Relaxed point defects in La2Si2O7 (P-1)

Each is one defect in a periodic cell, named by the atoms that it adds and removes. Nearby atoms may have rearranged, and its site needn't be the most stable one. Unless it was free, the lattice is the bulk crystal's, which may come from another functional.

One interstitial H atom (HLa8O28Si8, net moment 1 μB), relaxed in r2SCAN with the lattice free:
45
Lattice="6.8687 0.035 0.0132 0.1601 6.9042 -0.0685 14.0429 -5.3322 12.4785" pbc="T T T"
O 4.812 0.712 0.185
O 2.696 2.31 0.518
O 6.927 4.817 0.536
Si 8.148 5.772 0.979
Si 3.958 1.641 1.272
La 4.696 5.279 1.65
O 7.417 0.229 1.758
La 7.568 2.734 1.925
O 4.962 2.7 2.007
O 9.067 4.92 2.01
H 6.501 0.076 2.295
O 3.432 0.574 2.375
O 6.591 4.468 3.531
O 9.16 3.024 4.129
O 7.044 1.475 4.218
O 11.043 -1.262 4.305
La 8.612 -1.415 4.448
La 11.505 1.374 4.362
Si 12.447 4.76 4.791
Si 8.301 2.011 5.055
O 9.255 0.761 5.505
O 11.979 3.459 5.597
O 13.231 -1.194 5.873
O 7.848 2.775 6.464
O 9.127 -1.914 6.774
O 11.884 0.846 6.848
Si 12.843 -0.401 7.283
Si 8.616 -3.212 7.571
La 9.674 0.137 7.891
La 12.452 3.012 7.96
O 14.138 0.11 8.079
O 9.99 2.794 8.085
O 11.95 -1.369 8.233
O 14.479 -2.906 8.832
O 17.424 1.038 9.947
O 11.912 -3.357 10.362
O 16.082 -1.157 10.395
La 13.521 -0.978 10.442
O 13.754 1.446 10.564
La 16.25 -3.689 10.736
Si 17.078 -0.067 11.075
Si 12.92 -4.194 11.35
O 14.078 -3.141 11.844
O 18.384 -0.659 11.785
O 16.262 0.872 12.193

One interstitial C atom (CLa16O56Si16), relaxed in r2SCAN with the lattice free:
89
Lattice="-6.6694 6.8648 -0.0829 -7.0099 -6.9562 0.1437 -13.463 -5.5767 12.5888" pbc="T T T"
O -8.908 0.679 0.147
O -2.005 0.711 0.224
O -4.178 2.248 0.546
O -6.932 -2.156 0.638
O -11.016 2.199 0.609
O -6.761 4.802 0.679
Si -5.776 -1.106 1.145
Si -12.547 -1.198 1.275
Si -9.683 1.599 1.287
Si -9.895 -5.319 1.431
La -9.094 -1.659 1.791
O -6.481 0.145 1.83
La -8.898 5.249 1.767
La -6.331 -4.182 1.948
O -13.12 0.179 2.003
La -6.193 2.498 1.957
O -8.714 2.701 1.968
O -8.924 -4.225 2.145
O -4.822 -1.998 2.141
O -11.571 -2.058 2.235
O -10.004 0.494 2.428
O -10.351 -6.422 2.536
C -13.706 -0.058 3.441
O -7.283 -2.502 3.678
O -14.185 -2.835 3.828
O -13.526 1.371 4.125
O -11.656 -4.239 4.246
O -11.373 2.817 4.168
O -16.385 -1.492 4.43
O -9.479 -1.316 4.369
La -9.296 -5.717 4.543
La -9.141 1.297 4.507
O -13.787 -5.791 4.554
La -11.965 -1.753 4.613
La -12.147 -8.488 4.657
Si -8.304 -2.274 4.929
Si -15.168 -2.392 5.03
Si -12.251 1.824 5.082
Si -12.502 -5.162 5.274
O -11.385 0.55 5.56
O -8.836 -3.59 5.675
O -11.501 -6.362 5.76
O -15.72 -3.636 5.891
O -14.215 -1.467 6.048
O -14.366 -8.383 6.162
O -12.776 2.6 6.449
O -12.918 -4.283 6.627
O -18.303 -2.171 6.909
O -11.405 -2.132 6.989
O -15.52 0.64 6.955
O -15.728 -6.281 7.063
Si -14.594 -0.621 7.421
Si -14.76 -7.516 7.52
Si -18.852 -3.465 7.68
Si -11.993 -3.431 7.72
La -15.041 2.872 7.985
La -17.741 -0.125 8.055
La -17.925 -7.013 8.168
La -15.185 -4.114 8.201
O -13.288 -0.14 8.213
O -13.468 -6.991 8.306
O -17.665 -4.391 8.281
O -10.805 -4.372 8.288
O -15.513 -1.548 8.397
O -15.67 -8.446 8.499
O -19.868 -3.184 8.915
O -13.005 -3.162 8.963
O -16.978 0.757 10.136
O -17.088 -6.148 10.22
O -22.435 -3.607 10.462
O -15.605 -3.566 10.514
O -18.308 -1.43 10.606
La -20.83 -1.208 10.627
O -18.431 -8.336 10.687
La -20.976 -8.123 10.723
O -20.741 -5.704 10.755
O -13.927 -5.667 10.755
La -18.135 -3.974 10.88
La -18.261 -10.881 10.997
Si -17.328 -0.326 11.284
Si -17.457 -7.227 11.376
Si -21.429 -4.44 11.454
Si -14.586 -4.406 11.488
O -20.286 -3.375 11.954
O -20.427 -10.312 12.105
O -23.008 -7.866 12.112
O -16.146 -7.809 12.098
O -18.294 -6.266 12.445
O -25.139 -6.322 12.544

One interstitial Al atom (AlLa16O56Si16, net moment 1 μB), relaxed in r2SCAN with the lattice free:
89
Lattice="-6.6931 6.892 -0.0722 -7.0432 -6.9909 0.1866 -13.571 -5.6345 12.7281" pbc="T T T"
O -2.082 0.764 0.055
O -8.891 0.707 0.261
O -4.18 2.292 0.547
O -6.792 4.817 0.519
O -11.074 2.24 0.554
O -6.944 -2.086 0.784
Si -5.669 -1.167 1.178
Si -12.677 -1.124 1.209
Si -9.788 1.629 1.32
Si -9.881 -5.307 1.396
La -8.986 5.296 1.639
O -6.093 0.315 1.736
La -9.239 -1.676 1.831
O -13.363 0.17 1.82
La -6.191 2.807 1.791
La -6.427 -4.384 2.037
O -8.828 2.743 2.03
O -8.925 -4.179 2.051
O -4.743 -2.022 2.214
O -11.776 -2.029 2.251
O -10.298 0.546 2.421
O -10.164 -6.413 2.545
Al -6.973 0.008 3.279
O -14.218 -2.513 3.77
O -7.359 -2.874 3.891
O -11.61 2.583 4.191
O -13.862 -5.415 4.388
O -11.623 -4.121 4.389
O -9.632 -1.499 4.429
O -16.417 -1.326 4.459
O -13.787 1.071 4.53
La -9.396 1.277 4.508
La -9.448 -5.627 4.682
La -12.046 -1.656 4.651
La -12.087 -8.893 4.879
Si -8.385 -2.366 5.032
Si -15.242 -2.293 5.014
Si -12.506 1.7 5.233
Si -12.555 -5.082 5.301
O -15.865 -3.59 5.74
O -11.486 0.514 5.725
O -11.701 -6.387 5.754
O -8.962 -3.597 5.908
O -14.309 -1.493 6.147
O -14.483 -8.42 6.244
O -12.852 2.642 6.562
O -13.057 -4.303 6.674
O -11.555 -2.151 6.999
O -15.675 0.631 7.033
O -15.809 -6.294 7.141
O -18.353 -2.236 7.182
Si -14.7 -0.599 7.495
Si -14.872 -7.555 7.604
Si -12.127 -3.437 7.77
Si -18.976 -3.538 7.885
La -17.883 -0.098 8.127
La -15.157 2.846 8.136
La -15.355 -4.013 8.161
La -18.025 -7.094 8.287
O -13.401 -0.08 8.278
O -13.565 -7.082 8.404
O -17.792 -4.493 8.434
O -10.94 -4.374 8.355
O -15.609 -1.527 8.48
O -15.782 -8.49 8.589
O -13.157 -3.162 8.992
O -19.994 -3.272 9.116
O -17.106 0.718 10.201
O -17.212 -6.246 10.341
O -15.714 -3.658 10.487
O -22.589 -3.722 10.648
O -18.389 -1.506 10.702
La -20.895 -1.232 10.707
O -18.54 -8.447 10.775
La -21.091 -8.157 10.874
O -13.932 -5.696 10.88
O -20.83 -5.76 11.004
La -18.224 -4.076 11.024
La -18.45 -10.992 11.133
Si -17.41 -0.383 11.352
Si -17.538 -7.369 11.461
Si -14.688 -4.43 11.508
Si -21.558 -4.49 11.664
O -16.207 -7.944 12.147
O -20.409 -3.399 12.109
O -20.617 -10.319 12.187
O -23.102 -7.936 12.2
O -18.305 -6.447 12.604
O -25.227 -6.434 12.677

One interstitial Mg atom (La16MgO56Si16, net moment 2 μB), relaxed in r2SCAN with the lattice free:
89
Lattice="-6.8399 6.8674 0.011 -7.0162 -6.7909 -0.0569 -13.4742 -5.0833 12.3208" pbc="T T T"
O -8.962 0.674 0.348
O -2.105 0.659 0.267
O -6.958 -2.076 0.524
O -11.123 2.275 0.504
O -6.922 4.754 0.477
O -4.211 2.188 0.682
Si -12.736 -1.03 0.901
Si -5.726 -1.122 0.996
Si -9.927 -5.214 1.344
Si -9.903 1.647 1.338
La -9.117 5.177 1.611
La -9.142 -1.548 1.736
O -13.347 0.214 1.704
La -6.332 -4.27 1.808
O -11.733 -1.913 1.838
O -4.765 -2.06 1.946
O -6.176 0.129 1.88
La -6.247 2.625 1.936
O -8.913 -4.148 2.031
O -8.898 2.729 2.047
O -10.258 -6.334 2.48
O -10.479 0.67 2.502
O -14.292 -2.148 3.328
O -7.363 -2.346 3.569
O -11.744 -3.572 4.054
La -12.04 -1.07 4.113
La -5.37 -0.954 4.082
O -13.67 -5.322 4.223
O -9.662 -1.29 4.237
O -13.544 1.736 4.166
La -9.082 1.284 4.418
La -9.148 -5.394 4.459
O -16.55 -1.238 4.49
Si -15.119 -1.995 4.689
O -11.426 3.428 4.659
Si -8.384 -2.106 4.819
Si -12.444 -4.639 5.02
Si -12.388 2.241 5.169
O -11.417 -5.86 5.382
O -15.469 -3.363 5.485
O -11.456 0.935 5.484
O -14.231 -0.939 5.639
O -14.547 -7.832 5.728
O -8.789 -3.405 5.66
Mg -17.132 -2.496 6.119
O -12.878 -4.027 6.5
O -11.62 -1.663 6.625
O -13.018 2.738 6.657
O -16.008 -5.998 6.846
O -18.796 -1.629 6.754
O -15.793 0.864 6.812
Si -14.861 -0.441 7.127
Si -14.981 -7.219 7.208
Si -19.146 -2.997 7.55
Si -12.025 -2.962 7.466
O -15.823 -1.629 7.637
O -17.715 -3.753 7.749
La -18.277 -6.465 7.768
La -18.166 0.515 7.878
O -13.755 -6.536 8.005
O -10.747 -3.778 8.048
O -13.704 0.063 8.129
O -15.681 -8.287 8.174
La -15.039 -4.114 8.203
La -15.209 2.87 8.182
O -13.045 -2.722 8.716
O -19.973 -2.843 8.911
O -17.167 -5.525 9.748
O -16.77 1.13 9.794
O -18.512 -7.711 10.197
O -18.351 -0.93 10.249
O -15.644 -3.008 10.338
La -21.093 -7.589 10.42
O -14.233 -5.197 10.404
O -22.532 -3.079 10.401
La -21.002 -0.826 10.36
La -18.282 -10.311 10.491
O -20.917 -5.205 10.535
La -18.131 -3.377 10.684
Si -17.498 -6.645 10.884
Si -17.346 0.153 10.958
Si -21.529 -3.961 11.338
Si -14.683 -3.946 11.288
O -16.198 -7.256 11.602
O -20.467 -9.783 11.704
O -23.142 -7.267 11.735
O -20.327 -2.954 11.818
O -25.303 -5.665 11.891
O -18.303 -5.727 12.017

One interstitial B atom (BLa16O56Si16, net moment 1 μB), relaxed in r2SCAN with the lattice free:
89
Lattice="-6.6803 6.8784 -0.0814 -7.0107 -6.9592 0.1671 -13.4928 -5.592 12.6298" pbc="T T T"
O -2.061 0.743 0.098
O -8.83 0.692 0.283
O -6.76 4.789 0.516
O -11.019 2.225 0.569
O -4.162 2.261 0.581
O -6.921 -2.068 0.806
Si -12.613 -1.12 1.19
Si -5.672 -1.149 1.251
Si -9.733 1.617 1.331
Si -9.834 -5.299 1.416
La -8.929 5.269 1.673
La -6.151 2.781 1.819
La -9.063 -1.634 1.911
O -13.324 0.138 1.852
O -6.135 0.271 1.969
O -8.772 2.726 2.042
La -6.361 -4.407 2.073
O -8.867 -4.193 2.089
O -11.681 -2.019 2.201
O -4.721 -2.028 2.224
O -10.227 0.527 2.434
O -10.136 -6.41 2.557
B -6.913 0.119 3.232
O -14.137 -2.524 3.735
O -7.332 -2.846 3.86
O -13.701 -5.552 4.24
O -11.503 2.666 4.18
O -11.553 -4.097 4.301
O -9.553 -1.457 4.421
O -16.346 -1.358 4.434
O -13.642 1.101 4.467
La -9.193 1.212 4.459
La -9.323 -5.613 4.649
La -11.986 -1.591 4.581
La -12.141 -8.718 4.774
Si -8.334 -2.353 5.027
Si -15.161 -2.309 4.985
Si -12.444 -5.091 5.204
Si -12.368 1.738 5.193
O -11.583 -6.374 5.681
O -15.693 -3.63 5.725
O -11.36 0.541 5.678
O -8.903 -3.587 5.896
O -14.216 -1.471 6.083
O -14.389 -8.385 6.209
O -12.783 2.618 6.544
O -12.966 -4.316 6.573
O -11.479 -2.135 6.911
O -15.576 0.635 6.98
O -15.705 -6.274 7.108
O -18.27 -2.194 7.053
Si -14.61 -0.601 7.439
Si -14.774 -7.533 7.575
Si -12.034 -3.435 7.671
Si -18.861 -3.486 7.797
La -15.236 -4.031 8.126
La -17.775 -0.1 8.078
La -15.048 2.811 8.114
La -17.928 -7.049 8.221
O -13.318 -0.082 8.228
O -10.849 -4.364 8.27
O -13.465 -7.054 8.363
O -17.671 -4.427 8.361
O -15.525 -1.529 8.415
O -15.691 -8.46 8.556
O -13.052 -3.152 8.904
O -19.868 -3.207 9.041
O -16.952 0.761 10.132
O -17.158 -6.164 10.292
O -15.616 -3.569 10.456
O -22.473 -3.627 10.595
O -18.278 -1.434 10.617
La -20.815 -1.201 10.649
O -18.484 -8.355 10.753
La -21.015 -8.111 10.8
O -13.899 -5.652 10.765
O -20.771 -5.709 10.861
La -18.11 -3.982 10.932
La -18.333 -10.905 11.041
Si -17.304 -0.318 11.294
Si -17.495 -7.26 11.433
Si -14.606 -4.391 11.453
Si -21.449 -4.447 11.578
O -20.281 -3.387 12.039
O -20.481 -10.276 12.119
O -16.161 -7.844 12.107
O -22.996 -7.849 12.173
O -25.147 -6.316 12.535
O -18.274 -6.313 12.568

One interstitial Ag atom (AgLa16O56Si16, net moment 1 μB), relaxed in r2SCAN with the lattice free:
89
Lattice="-6.6824 6.8807 -0.0228 -7.037 -6.9829 0.1413 -13.5602 -5.5436 12.7104" pbc="T T T"
O -2.028 0.722 0.112
O -8.859 0.689 0.262
O -4.121 2.314 0.539
O -11.044 2.2 0.608
O -6.781 4.793 0.59
O -6.921 -2.124 0.697
Si -5.678 -1.155 1.104
Si -12.641 -1.171 1.222
Si -9.728 1.614 1.34
Si -9.856 -5.319 1.37
O -6.034 0.368 1.484
La -9.294 -1.772 1.731
La -8.985 5.266 1.67
O -13.236 0.161 1.846
La -6.189 2.707 1.878
La -6.394 -4.368 2.02
O -8.784 2.754 2.026
O -8.893 -4.204 2.057
O -4.801 -1.977 2.225
O -11.743 -2.075 2.268
O -10.176 -6.407 2.523
O -10.141 0.534 2.482
Ag -7.318 -0.119 3.161
O -14.255 -2.434 3.77
O -7.344 -2.697 3.857
O -11.571 2.719 4.275
O -11.643 -4.087 4.405
O -9.652 -1.435 4.439
O -13.966 -5.264 4.496
O -16.458 -1.281 4.496
O -13.776 1.238 4.478
La -12.049 -1.601 4.634
La -9.373 1.394 4.604
La -9.476 -5.572 4.651
La -12.15 -8.719 4.788
Si -8.398 -2.284 5.025
Si -15.251 -2.218 5.036
Si -12.616 -5.02 5.317
Si -12.502 1.796 5.256
O -11.763 -6.357 5.71
O -11.509 0.581 5.725
O -15.848 -3.499 5.81
O -8.937 -3.551 5.864
O -14.298 -1.382 6.129
O -14.487 -8.337 6.2
O -12.864 2.677 6.619
O -13.031 -4.254 6.731
O -11.552 -2.081 6.999
O -15.69 0.687 7.048
O -15.827 -6.232 7.125
O -18.378 -2.169 7.114
Si -14.707 -0.542 7.505
Si -14.879 -7.491 7.573
Si -12.102 -3.364 7.791
Si -18.965 -3.465 7.865
La -17.882 -0.052 8.137
La -18.03 -7.023 8.249
La -15.321 -3.979 8.206
La -15.135 2.896 8.166
O -13.421 -0.014 8.305
O -13.578 -6.999 8.373
O -17.775 -4.407 8.423
O -10.911 -4.299 8.364
O -15.783 -8.441 8.539
O -15.61 -1.493 8.469
O -13.123 -3.084 9.023
O -19.975 -3.189 9.1
O -17.092 0.763 10.212
O -17.134 -6.205 10.286
O -15.687 -3.617 10.521
O -22.557 -3.692 10.631
O -18.475 -8.403 10.694
O -18.358 -1.467 10.686
La -20.851 -1.182 10.722
La -21.022 -8.093 10.836
O -13.865 -5.621 10.893
O -20.733 -5.673 11.005
La -18.22 -4.046 11.039
La -18.408 -10.936 11.092
Si -17.379 -0.357 11.345
Si -17.462 -7.342 11.392
Si -14.642 -4.372 11.531
Si -21.503 -4.418 11.653
O -23.05 -7.901 12.118
O -16.146 -7.928 12.097
O -20.384 -3.294 12.081
O -20.572 -10.244 12.162
O -18.211 -6.447 12.549
O -25.144 -6.43 12.681

One interstitial F atom (FLa16O56Si16, net moment 1 μB), relaxed in r2SCAN with the lattice free:
89
Lattice="-6.7322 6.8903 -0.0451 -6.9592 -6.866 0.0308 -13.364 -5.3024 12.4331" pbc="T T T"
O -8.873 0.723 0.175
O -2.075 0.718 0.196
O -6.759 4.799 0.498
O -6.84 -2.22 0.586
O -4.211 2.23 0.582
O -11.021 2.257 0.567
Si -5.707 -1.157 1.105
Si -12.509 -1.108 1.073
Si -9.864 -5.216 1.337
Si -9.71 1.656 1.272
La -8.99 -1.586 1.711
La -8.928 5.276 1.651
O -6.405 0.102 1.805
O -13.134 0.152 1.841
La -6.197 2.559 1.933
La -6.293 -4.343 1.975
O -8.866 -4.138 2.031
O -8.738 2.761 1.972
O -11.563 -2.022 2.053
O -4.709 -2.003 2.095
O -10.059 0.568 2.418
O -10.214 -6.322 2.463
O -14.133 -2.379 3.585
O -7.283 -2.414 3.602
O -11.464 2.938 4.139
O -11.597 -3.927 4.194
O -13.769 -5.406 4.312
O -16.328 -1.184 4.271
O -9.484 -1.201 4.281
O -13.654 1.474 4.285
La -11.942 -1.409 4.353
La -12.047 -8.31 4.453
La -9.325 -5.426 4.508
La -9.197 1.463 4.467
Si -15.117 -2.087 4.85
Si -8.284 -2.126 4.852
Si -12.488 -4.903 5.139
Si -12.37 1.987 5.095
O -11.401 0.747 5.542
O -11.519 -6.145 5.573
O -15.625 -3.376 5.659
O -8.803 -3.408 5.662
O -14.297 -8.087 5.908
O -14.166 -1.168 5.868
O -12.785 2.815 6.474
O -12.901 -4.133 6.553
O -11.454 -1.908 6.717
O -18.243 -1.879 6.768
O -15.59 0.841 6.841
O -15.681 -6.044 6.888
Si -14.745 -7.321 7.309
Si -14.604 -0.39 7.27
Si -18.776 -3.169 7.549
Si -11.951 -3.185 7.554
La -17.879 -6.772 7.954
La -15.148 -3.837 8.028
La -17.811 0.186 8.016
La -14.997 2.979 7.973
O -13.452 -6.897 8.128
O -17.596 -4.123 8.115
O -10.714 -4.068 8.131
O -13.335 0.166 8.09
O -15.672 -8.285 8.228
O -15.466 -1.386 8.208
O -19.763 -2.89 8.816
O -12.951 -2.857 8.79
F -12.365 -5.539 9.943
O -16.943 -5.834 10.009
O -16.542 0.927 9.973
O -14.488 -5.399 10.311
O -22.253 -3.293 10.325
O -18.3 -8.005 10.409
O -15.609 -3.128 10.391
O -18.112 -1.171 10.419
La -20.689 -1.008 10.428
La -20.863 -7.783 10.462
O -20.52 -5.377 10.649
La -18.033 -10.567 10.729
La -18.069 -3.702 10.723
Si -17.305 -6.944 11.143
Si -17.11 -0.081 11.115
Si -21.282 -4.146 11.33
Si -14.647 -4.059 11.295
O -20.263 -10.155 11.737
O -15.995 -7.567 11.83
O -20.161 -3.07 11.845
O -22.806 -7.575 11.928
O -24.889 -5.985 12.239
O -18.11 -6.016 12.258

One interstitial S atom (La16O56SSi16), relaxed in r2SCAN with the lattice free:
89
Lattice="-6.6776 6.8857 -0.0365 -7.0005 -6.9583 0.1123 -13.4679 -5.494 12.69" pbc="T T T"
O -1.999 0.723 0.128
O -8.901 0.758 0.173
O -4.14 2.235 0.497
O -11.038 2.274 0.616
O -6.741 4.819 0.569
O -6.867 -2.285 0.655
Si -5.695 -1.244 1.059
Si -12.557 -1.132 1.197
Si -9.814 -5.282 1.334
Si -9.699 1.688 1.297
O -6.44 0.154 1.425
La -6.134 2.742 1.745
La -8.93 5.302 1.666
La -9.038 -1.599 1.786
O -13.201 0.133 1.914
O -8.742 2.826 1.95
La -6.378 -4.399 2.041
O -8.89 -4.139 2.018
O -11.603 -2.044 2.184
O -4.776 -1.928 2.206
O -10.062 0.58 2.428
O -10.154 -6.36 2.494
S -6.74 0.475 3.247
O -14.171 -2.474 3.739
O -7.34 -2.598 3.756
O -11.517 2.774 4.245
O -11.823 -4.129 4.39
O -16.371 -1.285 4.425
O -9.544 -1.313 4.367
O -13.733 1.331 4.438
La -9.424 -5.568 4.629
La -11.981 -1.638 4.594
La -9.298 1.361 4.556
La -12.119 -8.598 4.719
Si -15.172 -2.216 4.998
Si -8.357 -2.249 4.971
O -13.988 -5.737 5.184
Si -12.431 1.832 5.215
Si -12.547 -5.087 5.479
O -11.463 0.588 5.655
O -11.503 -6.289 5.827
O -15.719 -3.505 5.786
O -8.957 -3.513 5.769
O -14.216 -1.34 6.065
O -14.422 -8.35 6.168
O -12.792 2.69 6.599
O -12.909 -4.217 6.834
O -18.286 -2.1 7.027
O -11.452 -2.04 6.976
O -15.581 0.725 7.033
O -15.817 -6.237 7.131
Si -14.799 -7.459 7.522
Si -14.619 -0.525 7.464
Si -18.84 -3.401 7.782
Si -11.978 -3.291 7.835
La -15.044 2.948 8.109
La -17.945 -6.952 8.209
La -15.183 -4.011 8.184
La -17.758 -0.039 8.161
O -13.487 -6.949 8.294
O -17.642 -4.332 8.344
O -13.34 -0.014 8.285
O -10.781 -4.214 8.41
O -15.522 -1.497 8.409
O -15.665 -8.413 8.526
O -19.828 -3.123 9.04
O -13.003 -3.002 9.058
O -16.917 0.83 10.214
O -17.053 -6.093 10.254
O -22.382 -3.564 10.545
O -15.581 -3.505 10.517
O -18.378 -8.296 10.679
O -18.244 -1.355 10.678
La -20.778 -1.133 10.652
La -20.948 -8.082 10.784
O -13.893 -5.606 10.772
La -18.094 -3.933 10.931
O -20.669 -5.649 10.954
La -18.223 -10.825 11.074
Si -17.382 -7.218 11.371
Si -17.272 -0.246 11.371
Si -14.557 -4.34 11.494
Si -21.388 -4.358 11.576
O -20.247 -3.261 12.024
O -20.405 -10.253 12.103
O -16.068 -7.804 12.079
O -22.948 -7.774 12.195
O -18.17 -6.322 12.515
O -25.076 -6.242 12.586
